Relaxed surfaces of P3Ti2 (R-3m)

Miller indices refer to the conventional cell with roughly a = 3.6 Å, c = 23.0 Å. A slab's termination, or an adsorbate's site, needn't be the most stable one. Unless it was free, the lattice is the bulk crystal's, which may come from another functional.

A (10-14) slab (18 P and 12 Ti atoms), relaxed in r2SCAN:
30
Lattice="3.5268 0 0 0 8.7985 0 0 0 29.2217" pbc="T T F"
P 0 2.663 7.474
P 0 6.053 7.741
Ti 1.763 4.337 7.827
P 0 0.687 8.195
Ti 1.763 7.719 8.24
P 1.763 4.034 10.17
Ti 0 5.773 10.361
P 1.763 7.472 10.578
Ti 0 0.383 10.819
P 1.763 2.119 11.095
P 0 5.364 12.774
Ti 1.763 7.122 13.001
P 0 0.041 13.237
Ti 1.763 1.743 13.551
P 0 3.491 13.78
P 1.763 6.722 15.441
Ti 0 8.469 15.67
P 1.763 1.373 15.984
Ti 0 3.09 16.221
P 1.763 4.848 16.448
P 0 8.094 18.126
Ti 1.763 1.03 18.403
P 0 2.74 18.644
Ti 1.763 4.439 18.861
P 0 6.178 19.052
P 1.763 0.727 21.027
Ti 0 2.493 20.982
Ti 0 5.876 21.394
P 1.763 4.159 21.481
P 1.763 7.549 21.748

A (2 0 -2 11) slab (27 P and 18 Ti atoms), relaxed in r2SCAN:
45
Lattice="3.5268 0 0 -1.7634 19.2025 0 0 0 24.6432" pbc="T T F"
P 1.763 6.961 7.248
P 1.763 3.563 7.437
P 1.763 10.395 7.354
Ti 0 5.269 7.526
Ti 0 8.73 7.541
P 1.763 1.726 8.47
P 0 17.464 8.473
P 0 14.058 8.596
Ti 1.763 15.759 8.77
Ti 1.763 19.185 8.771
Ti 1.763 10.51 9.776
P 0 12.303 9.769
P 0 5.283 9.892
Ti 1.763 7.026 9.877
P 0 8.752 9.898
P 0 0.028 11.128
Ti 1.763 1.757 11.08
P 0 3.528 11.099
P 1.763 15.758 11.13
Ti 0 17.521 11.11
P 1.763 6.991 12.316
Ti 0 8.774 12.344
P 1.763 10.492 12.322
Ti 0 12.21 12.299
P 1.763 13.992 12.327
P 1.763 1.753 13.515
Ti 0 3.463 13.533
P 1.763 5.226 13.513
P 0 17.455 13.544
Ti 0 0.024 13.563
P 0 12.231 14.745
Ti 1.763 13.958 14.766
P 0 15.701 14.752
P 0 8.681 14.874
Ti 1.763 10.474 14.867
Ti 1.763 1.799 15.872
Ti 1.763 5.224 15.873
P 0 6.926 16.047
P 0 0.055 16.174
P 0 3.52 16.17
Ti 0 12.254 17.102
Ti 0 15.715 17.118
P 1.763 17.421 17.206
P 1.763 10.588 17.29
P 1.763 14.023 17.395

A (10-17) slab (18 P and 12 Ti atoms), relaxed in r2SCAN:
30
Lattice="3.5268 0 0 -1.7634 10.5649 0 0 0 26.7935" pbc="T T F"
P 0 7.833 7.338
P 0 4.411 7.663
Ti 1.763 6.203 7.711
Ti 1.763 2.767 8.135
P 0 1.067 8.217
P 1.763 10 9.546
Ti 0 8.226 9.741
P 1.763 6.498 10.041
Ti 0 4.791 10.267
P 1.763 3.051 10.49
P 1.763 1.436 11.88
Ti 1.763 10.253 12.087
P 0 8.535 12.242
Ti 1.763 6.823 12.463
P 0 5.043 12.684
P 0 3.462 14.109
Ti 1.763 1.681 14.33
P 1.763 10.535 14.552
Ti 0 8.817 14.707
P 1.763 7.069 14.913
P 1.763 5.454 16.303
Ti 0 3.714 16.526
P 1.763 2.006 16.752
Ti 0 0.278 17.053
P 0 9.07 17.247
P 0 7.438 18.577
Ti 1.763 5.738 18.658
Ti 1.763 2.302 19.082
P 0 4.093 19.131
P 0 0.671 19.455

A (0001) slab (6 P and 4 Ti atoms), relaxed in r2SCAN:
10
Lattice="3.5268 0 0 -1.7634 3.0543 0 0 0 28.1714" pbc="T T F"
P 0 0 7.356
Ti 0 2.036 8.655
P 1.763 1.018 10.175
Ti 0 0 11.577
P 0 2.036 13.026
P 0 2.036 15.145
Ti 1.763 1.018 16.594
P 0 0 17.996
Ti 0 2.036 19.517
P 1.763 1.018 20.815
